Relaxed structures from a DFT study of these cases:
- a 2-atom Al cluster on α-cristobalite SiO2(101) with 4.9 F per nm²
- a single Al adatom on α-cristobalite SiO2(101) with 4.9 F per nm²
- a 3-atom Al cluster on α-cristobalite SiO2(101) with 4.9 F per nm²
- a 4-atom Al cluster on α-cristobalite SiO2(101) with 4.9 F per nm²
- a 5-atom Al cluster on α-cristobalite SiO2(101) with 4.9 F per nm²
- a 6-atom Al cluster on α-cristobalite SiO2(101) with 4.9 F per nm²

They can include metastable forms and reference structures, such as a clean host or a free molecule. Learned potentials proposed many of the starting structures, and made any amorphous part.

A slab (Al4F8H8O56Si32, net moment 2 μB), relaxed in rev-vdW-DF2 with the first 40 atoms held:
108
Lattice="12.8567 0 0 -2.0524 12.6918 0 0 0 26.7" pbc="T T F"
H 7.08 2.814 2
H 3.353 5.987 2
H -0.375 9.16 2
H 8.755 12.333 2
H 1.73 0.184 2.474
H 10.859 3.357 2.474
H 7.132 6.53 2.474
H 3.405 9.703 2.474
O 5.86 1.102 3.332
O 2.133 4.275 3.332
O 11.262 7.448 3.332
O 7.535 10.621 3.332
Si 6.589 2.542 3.355
Si 2.862 5.715 3.355
Si -0.866 8.888 3.355
Si 8.264 12.061 3.355
Si 2.254 0.294 3.843
O 9.267 0.518 3.774
Si 11.383 3.467 3.843
O 5.539 3.691 3.774
Si 7.656 6.64 3.843
O 1.812 6.864 3.774
Si 3.929 9.813 3.843
O 10.941 10.037 3.774
O 0 2.816 3.898
O 9.129 5.989 3.898
O 5.402 9.162 3.898
O 1.675 12.335 3.898
Si 5.232 0.017 4.345
O 2.383 1.84 4.29
Si 1.505 3.19 4.345
O 11.512 5.013 4.29
Si 10.634 6.363 4.345
O 7.785 8.186 4.29
Si 6.907 9.536 4.345
O 4.058 11.359 4.29
O 7.806 2.578 4.414
O 4.078 5.75 4.414
O 0.351 8.923 4.414
O 9.48 12.096 4.414
Si 9.105 1.715 4.865
O 10.416 2.673 4.892
Si 5.378 4.888 4.866
O 6.688 5.848 4.892
Si 1.65 8.061 4.865
O 2.961 9.021 4.892
Si 10.78 11.234 4.864
O -0.766 12.193 4.892
O 5.264 0.65 5.846
O 1.53 3.825 5.844
O 10.67 7.011 5.84
O 6.934 10.165 5.847
O 8.889 1.115 6.358
O 5.17 4.287 6.36
O 1.437 7.46 6.357
O 10.566 10.632 6.357
Si 4.687 0.376 7.338
O 0.225 2.097 7.337
Si 0.959 3.548 7.338
O 9.352 5.265 7.281
Si 10.087 6.716 7.325
O 5.61 8.448 7.34
Si 6.359 9.892 7.34
O 1.893 11.619 7.335
O 3.624 1.536 7.733
O -0.106 4.706 7.74
O 9.019 7.87 7.736
O 5.302 11.059 7.738
O 10.977 0.579 7.927
Si 9.507 1.266 7.858
O 7.255 3.761 7.941
Si 5.78 4.437 7.865
O 3.515 6.921 7.941
Si 2.047 7.609 7.861
O -0.206 10.096 7.934
Si -1.678 10.779 7.86
O 9.682 2.828 8.276
Si 8.774 4.167 8.327
O 5.947 5.999 8.286
O 2.221 9.17 8.282
O -1.509 12.338 8.286
O 5.89 0.426 8.43
Si 12.487 0.981 8.351
O 2.166 3.609 8.422
O 11.282 6.762 8.425
Si 5.028 7.328 8.356
O 7.565 9.938 8.429
Si 1.306 10.502 8.35
Si 3.467 2.731 8.828
Si -0.263 5.901 8.832
Si 8.871 9.066 8.828
Si 5.148 12.253 8.833
O 8.515 0.502 8.886
O 4.783 3.669 8.882
O 1.045 6.852 8.883
O 10.186 10.007 8.881
F 12.522 1.562 9.826
F 8.864 4.803 9.778
F 5.07 7.906 9.833
F 1.347 11.083 9.826
F 3.223 2.099 10.256
F -0.473 5.293 10.274
F 8.657 8.453 10.27
F 4.933 11.627 10.27
Al 7.008 2.665 11.916
Al 6.656 5.114 12.642
Al 5.244 1.089 12.953
Al 4.994 3.519 13.801

A slab (Al5F8H8O56Si32, net moment 1 μB), relaxed in r2SCAN+rVV10 with the first 40 atoms held:
109
Lattice="12.8567 0 0 -2.0524 12.6918 0 0 0 26.7" pbc="T T F"
H 7.08 2.814 2
H 3.353 5.987 2
H -0.375 9.16 2
H 8.755 12.333 2
H 1.73 0.184 2.474
H 10.859 3.357 2.474
H 7.132 6.53 2.474
H 3.405 9.703 2.474
O 5.86 1.102 3.332
O 2.133 4.275 3.332
O 11.262 7.448 3.332
O 7.535 10.621 3.332
Si 6.589 2.542 3.355
Si 2.862 5.715 3.355
Si -0.866 8.888 3.355
Si 8.264 12.061 3.355
Si 2.254 0.294 3.843
O 9.267 0.518 3.774
Si 11.383 3.467 3.843
O 5.539 3.691 3.774
Si 7.656 6.64 3.843
O 1.812 6.864 3.774
Si 3.929 9.813 3.843
O 10.941 10.037 3.774
O 0 2.816 3.898
O 9.129 5.989 3.898
O 5.402 9.162 3.898
O 1.675 12.335 3.898
Si 5.232 0.017 4.345
O 2.383 1.84 4.29
Si 1.505 3.19 4.345
O 11.512 5.013 4.29
Si 10.634 6.363 4.345
O 7.785 8.186 4.29
Si 6.907 9.536 4.345
O 4.058 11.359 4.29
O 7.806 2.578 4.414
O 4.078 5.75 4.414
O 0.351 8.923 4.414
O 9.48 12.096 4.414
Si 9.104 1.718 4.847
Si 5.376 4.891 4.846
Si 1.649 8.064 4.846
Si 10.778 11.238 4.846
O 10.408 2.674 4.867
O 6.68 5.847 4.867
O 2.953 9.02 4.867
O -0.774 12.192 4.867
O 5.258 0.646 5.833
O 1.546 3.839 5.825
O 10.661 6.988 5.836
O 6.938 10.165 5.834
O 8.907 1.128 6.335
O 5.174 4.297 6.332
O 1.445 7.472 6.332
O 10.576 10.649 6.334
O 0.242 2.1 7.246
Si 4.706 0.371 7.324
Si 0.976 3.541 7.303
O 9.353 5.287 7.331
Si 10.105 6.717 7.326
O 5.642 8.455 7.324
Si 6.381 9.892 7.322
O 1.921 11.622 7.326
O 3.656 1.524 7.735
O -0.078 4.687 7.724
O 9.069 7.884 7.734
O 5.333 11.049 7.726
Si 9.514 1.282 7.828
Si 5.778 4.449 7.825
Si 2.054 7.618 7.823
Si -1.668 10.805 7.824
O 10.989 0.631 7.902
O 7.246 3.785 7.904
O 3.527 6.962 7.889
O -0.2 10.141 7.892
O 9.652 2.836 8.245
O 5.927 6.003 8.24
O 2.196 9.17 8.247
O -1.519 12.362 8.233
Si 12.506 1.01 8.274
Si 8.753 4.167 8.321
Si 5.034 7.338 8.312
Si 1.309 10.509 8.317
O 5.923 0.421 8.381
O 2.175 3.569 8.381
O 11.322 6.749 8.386
O 7.594 9.936 8.386
O 8.528 0.501 8.832
Si 3.487 2.731 8.795
O 4.784 3.681 8.832
Si -0.232 5.893 8.79
O 1.073 6.832 8.829
Si 8.904 9.093 8.793
O 10.206 10.033 8.838
Si 5.171 12.256 8.787
F -0.252 1.653 9.71
F 8.793 4.73 9.788
F 5.07 7.905 9.778
F 1.345 11.077 9.781
F 3.276 2.145 10.233
F -0.439 5.298 10.225
F 8.689 8.489 10.227
F 4.947 11.656 10.22
Al 10.261 1.473 12.545
Al -0.017 1.49 12.749
Al 9.783 11.883 12.679
Al 7.024 12.001 12.665
Al 8.377 9.855 13.085

A slab (Al5F8H8O56Si32, net moment 1 μB), relaxed in r2SCAN+rVV10 with the first 40 atoms held:
109
Lattice="12.8567 0 0 -2.0524 12.6918 0 0 0 26.7" pbc="T T F"
H 7.08 2.814 2
H 3.353 5.987 2
H -0.375 9.16 2
H 8.755 12.333 2
H 1.73 0.184 2.474
H 10.859 3.357 2.474
H 7.132 6.53 2.474
H 3.405 9.703 2.474
O 5.86 1.102 3.332
O 2.133 4.275 3.332
O 11.262 7.448 3.332
O 7.535 10.621 3.332
Si 6.589 2.542 3.355
Si 2.862 5.715 3.355
Si -0.866 8.888 3.355
Si 8.264 12.061 3.355
Si 2.254 0.294 3.843
O 9.267 0.518 3.774
Si 11.383 3.467 3.843
O 5.539 3.691 3.774
Si 7.656 6.64 3.843
O 1.812 6.864 3.774
Si 3.929 9.813 3.843
O 10.941 10.037 3.774
O 0 2.816 3.898
O 9.129 5.989 3.898
O 5.402 9.162 3.898
O 1.675 12.335 3.898
Si 5.232 0.017 4.345
O 2.383 1.84 4.29
Si 1.505 3.19 4.345
O 11.512 5.013 4.29
Si 10.634 6.363 4.345
O 7.785 8.186 4.29
Si 6.907 9.536 4.345
O 4.058 11.359 4.29
O 7.806 2.578 4.414
O 4.078 5.75 4.414
O 0.351 8.923 4.414
O 9.48 12.096 4.414
Si 9.103 1.718 4.846
Si 5.376 4.892 4.847
Si 1.649 8.065 4.847
Si 10.778 11.238 4.846
O 10.408 2.673 4.867
O 6.681 5.846 4.866
O 2.953 9.02 4.866
O -0.774 12.192 4.866
O 5.264 0.645 5.833
O 1.534 3.819 5.834
O 10.662 6.992 5.833
O 6.942 10.178 5.828
O 8.898 1.124 6.33
O 5.176 4.302 6.335
O 1.453 7.473 6.334
O 10.575 10.643 6.331
Si 4.704 0.374 7.321
O 0.232 2.113 7.321
Si 0.976 3.546 7.322
O 9.371 5.281 7.323
Si 10.107 6.719 7.322
O 5.643 8.449 7.272
Si 6.378 9.889 7.311
O 1.901 11.635 7.319
O 3.662 1.539 7.72
O -0.068 4.706 7.727
O 9.06 7.875 7.732
O 5.328 11.04 7.729
Si 9.506 1.274 7.822
Si 5.783 4.458 7.826
Si 2.06 7.63 7.826
Si -1.678 10.797 7.823
O 10.978 0.616 7.89
O 7.253 3.797 7.899
O 3.533 6.977 7.901
O -0.207 10.136 7.896
O 9.651 2.827 8.24
O 5.929 6.012 8.241
O 2.196 9.185 8.239
O -1.53 12.352 8.238
Si 12.485 0.994 8.31
Si 8.764 4.166 8.314
Si 5.046 7.355 8.296
Si 1.3 10.517 8.311
O 5.916 0.407 8.385
O 2.189 3.586 8.386
O 11.323 6.763 8.382
O 7.585 9.923 8.381
O 8.522 0.497 8.831
Si 3.495 2.738 8.79
O 4.799 3.677 8.835
Si -0.231 5.911 8.79
O 1.071 6.853 8.833
Si 8.892 9.079 8.796
O 10.191 10.027 8.833
Si 5.167 12.245 8.794
F 5.125 7.981 9.736
F 12.52 1.559 9.776
F 8.813 4.731 9.78
F 1.337 11.089 9.776
F 3.287 2.117 10.217
F -0.45 5.313 10.225
F 8.688 8.49 10.232
F 4.959 11.658 10.23
Al 5.656 4.612 12.205
Al 2.013 7.83 12.162
Al 4.05 6.47 12.664
Al 1.473 5.433 12.933
Al 3.336 3.797 12.976

A slab (Al5F8H8O56Si32, net moment 1 μB), relaxed in r2SCAN+rVV10 with the first 40 atoms held:
109
Lattice="12.8567 0 0 -2.0524 12.6918 0 0 0 26.7" pbc="T T F"
H 7.08 2.814 2
H 3.353 5.987 2
H -0.375 9.16 2
H 8.755 12.333 2
H 1.73 0.184 2.474
H 10.859 3.357 2.474
H 7.132 6.53 2.474
H 3.405 9.703 2.474
O 5.86 1.102 3.332
O 2.133 4.275 3.332
O 11.262 7.448 3.332
O 7.535 10.621 3.332
Si 6.589 2.542 3.355
Si 2.862 5.715 3.355
Si -0.866 8.888 3.355
Si 8.264 12.061 3.355
Si 2.254 0.294 3.843
O 9.267 0.518 3.774
Si 11.383 3.467 3.843
O 5.539 3.691 3.774
Si 7.656 6.64 3.843
O 1.812 6.864 3.774
Si 3.929 9.813 3.843
O 10.941 10.037 3.774
O 0 2.816 3.898
O 9.129 5.989 3.898
O 5.402 9.162 3.898
O 1.675 12.335 3.898
Si 5.232 0.017 4.345
O 2.383 1.84 4.29
Si 1.505 3.19 4.345
O 11.512 5.013 4.29
Si 10.634 6.363 4.345
O 7.785 8.186 4.29
Si 6.907 9.536 4.345
O 4.058 11.359 4.29
O 7.806 2.578 4.414
O 4.078 5.75 4.414
O 0.351 8.923 4.414
O 9.48 12.096 4.414
Si 9.103 1.719 4.846
Si 5.377 4.891 4.848
Si 1.649 8.065 4.846
Si 10.778 11.238 4.846
O 10.408 2.672 4.866
O 6.68 5.847 4.865
O 2.953 9.019 4.866
O -0.774 12.192 4.866
O 5.266 0.643 5.833
O 1.529 3.819 5.833
O 10.667 6.999 5.83
O 6.936 10.17 5.832
O 8.897 1.126 6.331
O 5.183 4.303 6.336
O 1.447 7.471 6.332
O 10.572 10.643 6.33
Si 4.699 0.375 7.319
O 0.231 2.111 7.323
Si 0.974 3.546 7.323
O 9.365 5.278 7.289
Si 10.103 6.716 7.314
O 5.628 8.455 7.295
Si 6.372 9.891 7.317
O 1.902 11.632 7.319
O 3.653 1.537 7.707
O -0.072 4.704 7.732
O 9.054 7.87 7.725
O 5.329 11.049 7.731
Si 9.504 1.278 7.823
Si 5.778 4.454 7.835
Si 2.048 7.628 7.826
Si -1.68 10.795 7.823
O 10.974 0.618 7.892
O 7.253 3.804 7.917
O 3.518 6.969 7.905
O -0.209 10.136 7.895
O 9.651 2.833 8.238
O 5.917 6.011 8.246
O 2.193 9.182 8.239
O -1.537 12.348 8.241
Si 12.482 0.993 8.312
Si 8.77 4.174 8.3
Si 5.03 7.348 8.302
Si 1.299 10.516 8.31
O 5.909 0.41 8.387
O 2.188 3.588 8.383
O 11.309 6.752 8.385
O 7.581 9.919 8.385
O 8.519 0.504 8.833
Si 3.487 2.726 8.79
O 4.791 3.665 8.83
Si -0.239 5.908 8.796
O 1.057 6.859 8.834
Si 8.889 9.072 8.792
O 10.188 10.02 8.83
Si 5.163 12.254 8.796
F 12.515 1.556 9.779
F 8.855 4.774 9.755
F 5.086 7.959 9.754
F 1.337 11.081 9.776
F 3.262 2.095 10.205
F -0.447 5.321 10.234
F 8.686 8.481 10.228
F 4.96 11.658 10.231
Al 6.601 2.667 12.033
Al 3.064 5.701 12.213
Al 7.256 5.093 12.628
Al 5.376 6.721 12.692
Al 4.714 3.996 12.975

A slab (Al5F8H8O56Si32, net moment 1 μB), relaxed in r2SCAN+rVV10 with the first 40 atoms held:
109
Lattice="12.8567 0 0 -2.0524 12.6918 0 0 0 26.7" pbc="T T F"
H 7.08 2.814 2
H 3.353 5.987 2
H -0.375 9.16 2
H 8.755 12.333 2
H 1.73 0.184 2.474
H 10.859 3.357 2.474
H 7.132 6.53 2.474
H 3.405 9.703 2.474
O 5.86 1.102 3.332
O 2.133 4.275 3.332
O 11.262 7.448 3.332
O 7.535 10.621 3.332
Si 6.589 2.542 3.355
Si 2.862 5.715 3.355
Si -0.866 8.888 3.355
Si 8.264 12.061 3.355
Si 2.254 0.294 3.843
O 9.267 0.518 3.774
Si 11.383 3.467 3.843
O 5.539 3.691 3.774
Si 7.656 6.64 3.843
O 1.812 6.864 3.774
Si 3.929 9.813 3.843
O 10.941 10.037 3.774
O 0 2.816 3.898
O 9.129 5.989 3.898
O 5.402 9.162 3.898
O 1.675 12.335 3.898
Si 5.232 0.017 4.345
O 2.383 1.84 4.29
Si 1.505 3.19 4.345
O 11.512 5.013 4.29
Si 10.634 6.363 4.345
O 7.785 8.186 4.29
Si 6.907 9.536 4.345
O 4.058 11.359 4.29
O 7.806 2.578 4.414
O 4.078 5.75 4.414
O 0.351 8.923 4.414
O 9.48 12.096 4.414
Si 9.104 1.719 4.845
Si 5.376 4.892 4.846
Si 1.649 8.065 4.845
Si 10.778 11.238 4.845
O 10.408 2.673 4.865
O 6.68 5.846 4.865
O 2.953 9.019 4.865
O -0.774 12.192 4.865
O 5.261 0.643 5.835
O 1.544 3.83 5.829
O 10.66 6.988 5.835
O 6.934 10.162 5.835
O 8.904 1.127 6.33
O 5.174 4.296 6.33
O 1.444 7.471 6.33
O 10.577 10.646 6.33
Si 4.709 0.361 7.324
O 0.239 2.093 7.259
Si 0.976 3.533 7.307
O 9.353 5.279 7.313
Si 10.101 6.712 7.324
O 5.641 8.449 7.322
Si 6.382 9.885 7.326
O 1.924 11.613 7.318
O 3.657 1.513 7.734
O -0.077 4.679 7.727
O 9.06 7.869 7.74
O 5.334 11.039 7.736
Si 9.508 1.279 7.823
Si 5.776 4.445 7.824
Si 2.051 7.613 7.823
Si -1.67 10.79 7.822
O 10.982 0.623 7.892
O 7.245 3.783 7.9
O 3.524 6.957 7.887
O -0.197 10.136 7.883
O 9.652 2.833 8.237
O 5.922 5.998 8.243
O -1.525 12.348 8.233
Si 12.498 0.994 8.272
Si 8.754 4.165 8.309
Si 5.031 7.334 8.311
O 2.192 9.163 8.252
Si 1.308 10.505 8.312
O 5.921 0.404 8.387
O 2.176 3.557 8.385
O 11.317 6.735 8.385
O 7.597 9.925 8.385
O 8.523 0.5 8.825
Si 3.489 2.719 8.795
O 4.783 3.672 8.828
Si -0.235 5.885 8.79
O 1.068 6.825 8.826
Si 8.901 9.076 8.805
O 10.21 10.006 8.826
Si 5.172 12.245 8.799
F 12.572 1.621 9.719
F 8.799 4.739 9.773
F 5.061 7.899 9.776
F 1.342 11.078 9.774
F 3.285 2.135 10.234
F -0.437 5.289 10.226
F 8.691 8.48 10.237
F 4.965 11.658 10.236
Al 8.529 12.333 11.847
Al -1.756 12.416 12.311
Al 10.068 2.132 12.383
Al 0.382 2.155 13.182
Al 11.286 0.993 14.191

A slab (Al5F8H8O56Si32, net moment 1 μB), relaxed in r2SCAN+rVV10 with the first 40 atoms held:
109
Lattice="12.8567 0 0 -2.0524 12.6918 0 0 0 26.7" pbc="T T F"
H 7.08 2.814 2
H 3.353 5.987 2
H -0.375 9.16 2
H 8.755 12.333 2
H 1.73 0.184 2.474
H 10.859 3.357 2.474
H 7.132 6.53 2.474
H 3.405 9.703 2.474
O 5.86 1.102 3.332
O 2.133 4.275 3.332
O 11.262 7.448 3.332
O 7.535 10.621 3.332
Si 6.589 2.542 3.355
Si 2.862 5.715 3.355
Si -0.866 8.888 3.355
Si 8.264 12.061 3.355
Si 2.254 0.294 3.843
O 9.267 0.518 3.774
Si 11.383 3.467 3.843
O 5.539 3.691 3.774
Si 7.656 6.64 3.843
O 1.812 6.864 3.774
Si 3.929 9.813 3.843
O 10.941 10.037 3.774
O 0 2.816 3.898
O 9.129 5.989 3.898
O 5.402 9.162 3.898
O 1.675 12.335 3.898
Si 5.232 0.017 4.345
O 2.383 1.84 4.29
Si 1.505 3.19 4.345
O 11.512 5.013 4.29
Si 10.634 6.363 4.345
O 7.785 8.186 4.29
Si 6.907 9.536 4.345
O 4.058 11.359 4.29
O 7.806 2.578 4.414
O 4.078 5.75 4.414
O 0.351 8.923 4.414
O 9.48 12.096 4.414
Si 9.104 1.719 4.846
Si 5.376 4.892 4.846
Si 1.649 8.065 4.845
Si 10.778 11.238 4.844
O 10.408 2.674 4.865
O 6.68 5.846 4.865
O 2.953 9.019 4.865
O -0.774 12.192 4.865
O 5.26 0.643 5.835
O 1.544 3.833 5.827
O 10.658 6.987 5.835
O 6.933 10.161 5.835
O 8.908 1.127 6.332
O 5.174 4.296 6.331
O 1.444 7.471 6.33
O 10.576 10.644 6.329
Si 4.706 0.36 7.323
O 0.235 2.097 7.251
Si 0.973 3.537 7.305
O 9.35 5.282 7.32
Si 10.1 6.714 7.324
O 5.64 8.449 7.322
Si 6.38 9.886 7.326
O 1.918 11.613 7.315
O 3.654 1.512 7.734
O -0.079 4.684 7.724
O 9.06 7.874 7.736
O 5.331 11.04 7.735
Si 9.507 1.281 7.827
Si 5.775 4.445 7.826
Si 2.05 7.614 7.823
Si -1.672 10.793 7.82
O 10.982 0.624 7.899
O 7.244 3.784 7.903
O 3.523 6.958 7.887
O -0.201 10.135 7.887
O 9.652 2.835 8.238
O 5.919 5.997 8.245
O -1.525 12.351 8.227
Si 12.499 0.998 8.268
Si 8.753 4.165 8.315
Si 5.029 7.334 8.311
O 2.191 9.165 8.251
Si 1.306 10.505 8.31
O 5.915 0.401 8.388
O 2.172 3.557 8.383
O 11.317 6.742 8.383
O 7.594 9.927 8.387
O 8.518 0.503 8.824
Si 3.485 2.72 8.793
O 4.78 3.671 8.828
Si -0.237 5.889 8.79
O 1.068 6.828 8.826
Si 8.898 9.079 8.803
O 10.203 10.015 8.826
Si 5.17 12.246 8.799
F 12.591 1.624 9.714
F 8.796 4.735 9.779
F 5.059 7.901 9.777
F 1.341 11.081 9.773
F 3.276 2.135 10.233
F -0.441 5.293 10.225
F 8.692 8.483 10.235
F 4.963 11.657 10.235
Al 8.676 12.366 11.878
Al -1.705 11.731 12.305
Al 10.924 2.211 12.452
Al 0.575 2.194 13.114
Al 12.242 0.309 14.191

A slab (Al5F8H8O56Si32, net moment 1 μB), relaxed in r2SCAN+rVV10 with the first 40 atoms held:
109
Lattice="12.8567 0 0 -2.0524 12.6918 0 0 0 26.7" pbc="T T F"
H 7.08 2.814 2
H 3.353 5.987 2
H -0.375 9.16 2
H 8.755 12.333 2
H 1.73 0.184 2.474
H 10.859 3.357 2.474
H 7.132 6.53 2.474
H 3.405 9.703 2.474
O 5.86 1.102 3.332
O 2.133 4.275 3.332
O 11.262 7.448 3.332
O 7.535 10.621 3.332
Si 6.589 2.542 3.355
Si 2.862 5.715 3.355
Si -0.866 8.888 3.355
Si 8.264 12.061 3.355
Si 2.254 0.294 3.843
O 9.267 0.518 3.774
Si 11.383 3.467 3.843
O 5.539 3.691 3.774
Si 7.656 6.64 3.843
O 1.812 6.864 3.774
Si 3.929 9.813 3.843
O 10.941 10.037 3.774
O 0 2.816 3.898
O 9.129 5.989 3.898
O 5.402 9.162 3.898
O 1.675 12.335 3.898
Si 5.232 0.017 4.345
O 2.383 1.84 4.29
Si 1.505 3.19 4.345
O 11.512 5.013 4.29
Si 10.634 6.363 4.345
O 7.785 8.186 4.29
Si 6.907 9.536 4.345
O 4.058 11.359 4.29
O 7.806 2.578 4.414
O 4.078 5.75 4.414
O 0.351 8.923 4.414
O 9.48 12.096 4.414
Si 9.103 1.719 4.848
Si 5.377 4.891 4.846
Si 1.65 8.066 4.844
Si 10.778 11.237 4.849
O 10.411 2.67 4.864
O 6.677 5.85 4.866
O 2.954 9.021 4.869
O -0.774 12.193 4.867
O 5.269 0.649 5.832
O 1.538 3.823 5.836
O 10.65 7.002 5.828
O 6.944 10.17 5.832
O 8.907 1.113 6.329
O 5.159 4.301 6.33
O 1.464 7.471 6.335
O 10.588 10.646 6.339
Si 4.74 0.37 7.329
O 0.293 2.094 7.341
Si 1.03 3.527 7.335
Si 10.11 6.701 7.319
O 5.705 8.448 7.346
Si 6.42 9.897 7.332
O 1.952 11.624 7.332
O 9.396 5.268 7.353
Si 9.54 1.295 7.808
O 3.69 1.518 7.755
O 7.309 3.767 7.785
Si 5.845 4.422 7.793
O -0.026 4.667 7.79
Si 2.117 7.63 7.807
O 9.088 7.864 7.774
Si -1.641 10.79 7.825
O 5.365 11.04 7.756
O 11.008 0.61 7.857
O 3.583 6.966 7.861
O -0.166 10.134 7.871
O 9.704 2.838 8.223
O 5.982 5.979 8.232
O 2.24 9.177 8.239
Si 12.505 0.978 8.308
O 11.389 6.784 8.322
Si 5.093 7.313 8.306
Si 1.336 10.506 8.313
O -1.501 12.341 8.255
O 5.963 0.42 8.38
O 2.254 3.594 8.381
Si 8.772 4.18 8.433
O 7.647 9.956 8.377
Si -0.173 5.951 8.734
O 8.573 0.506 8.835
Si 3.557 2.739 8.802
O 4.868 3.663 8.832
O 1.152 6.834 8.834
Si 8.935 9.091 8.809
O 10.246 10.015 8.849
Si 5.214 12.265 8.799
F 12.508 1.548 9.778
F 5.109 7.848 9.788
F 1.361 11.062 9.783
F 3.331 2.176 10.249
F -0.442 5.418 10.246
F 5 11.696 10.246
F 8.682 8.522 10.253
Al 8.796 4.754 10.809
F 11.526 7.758 11.075
Al 10.88 6.269 11.434
Al 8.512 2.288 12.158
Al 7.4 4.289 12.966
Al 9.897 4.885 13.301

A slab (Al5F8H8O56Si32, net moment 1 μB), relaxed in PBEsol with the first 40 atoms held:
109
Lattice="12.8567 0 0 -2.0524 12.6918 0 0 0 26.7" pbc="T T F"
H 7.08 2.814 2
H 3.353 5.987 2
H -0.375 9.16 2
H 8.755 12.333 2
H 1.73 0.184 2.474
H 10.859 3.357 2.474
H 7.132 6.53 2.474
H 3.405 9.703 2.474
O 5.86 1.102 3.332
O 2.133 4.275 3.332
O 11.262 7.448 3.332
O 7.535 10.621 3.332
Si 6.589 2.542 3.355
Si 2.862 5.715 3.355
Si -0.866 8.888 3.355
Si 8.264 12.061 3.355
Si 2.254 0.294 3.843
O 9.267 0.518 3.774
Si 11.383 3.467 3.843
O 5.539 3.691 3.774
Si 7.656 6.64 3.843
O 1.812 6.864 3.774
Si 3.929 9.813 3.843
O 10.941 10.037 3.774
O 0 2.816 3.898
O 9.129 5.989 3.898
O 5.402 9.162 3.898
O 1.675 12.335 3.898
Si 5.232 0.017 4.345
O 2.383 1.84 4.29
Si 1.505 3.19 4.345
O 11.512 5.013 4.29
Si 10.634 6.363 4.345
O 7.785 8.186 4.29
Si 6.907 9.536 4.345
O 4.058 11.359 4.29
O 7.806 2.578 4.414
O 4.078 5.75 4.414
O 0.351 8.923 4.414
O 9.48 12.096 4.414
Si 9.106 1.718 4.858
O 10.414 2.675 4.883
Si 5.379 4.891 4.859
O 6.687 5.848 4.882
Si 1.652 8.064 4.859
O 2.959 9.022 4.882
Si 10.781 11.237 4.858
O -0.768 12.194 4.882
O 5.262 0.639 5.846
O 1.535 3.811 5.846
O 10.663 6.985 5.846
O 6.942 10.171 5.84
O 8.901 1.13 6.353
O 5.177 4.308 6.358
O 1.453 7.478 6.357
O 10.577 10.65 6.354
Si 4.71 0.382 7.346
Si 0.985 3.553 7.348
Si 10.115 6.726 7.349
O 5.64 8.455 7.323
Si 6.383 9.895 7.336
O 0.231 2.12 7.371
O 9.37 5.288 7.373
O 1.898 11.643 7.369
O 3.668 1.558 7.741
O -0.06 4.725 7.748
O 9.065 7.892 7.749
O 5.331 11.057 7.746
O 10.982 0.604 7.923
Si 9.514 1.283 7.851
O 7.258 3.787 7.931
Si 5.79 4.467 7.856
O 3.535 6.966 7.936
Si 2.066 7.64 7.856
O -0.203 10.126 7.93
Si -1.67 10.807 7.853
O 9.673 2.837 8.283
O 5.949 6.022 8.284
O 2.218 9.196 8.282
O -1.507 12.362 8.28
O 5.924 0.432 8.416
Si 12.486 0.997 8.365
O 2.199 3.611 8.418
Si 8.765 4.169 8.369
O 11.332 6.788 8.416
Si 5.046 7.358 8.354
O 7.592 9.947 8.414
Si 1.301 10.522 8.368
Si 3.504 2.751 8.826
Si -0.222 5.924 8.825
Si 8.899 9.09 8.829
Si 5.174 12.256 8.826
O 8.533 0.512 8.877
O 4.811 3.695 8.887
O 1.082 6.873 8.885
O 10.2 10.044 8.881
F 12.513 1.545 9.845
F 8.8 4.718 9.85
F 5.11 7.961 9.812
F 1.329 11.074 9.848
F 3.289 2.134 10.264
F -0.443 5.326 10.27
F 8.689 8.496 10.271
F 4.959 11.665 10.269
Al 1.953 7.782 12.332
Al 5.608 4.566 12.376
Al 3.986 6.412 12.827
Al 3.274 3.738 13.122
Al 1.412 5.371 13.091
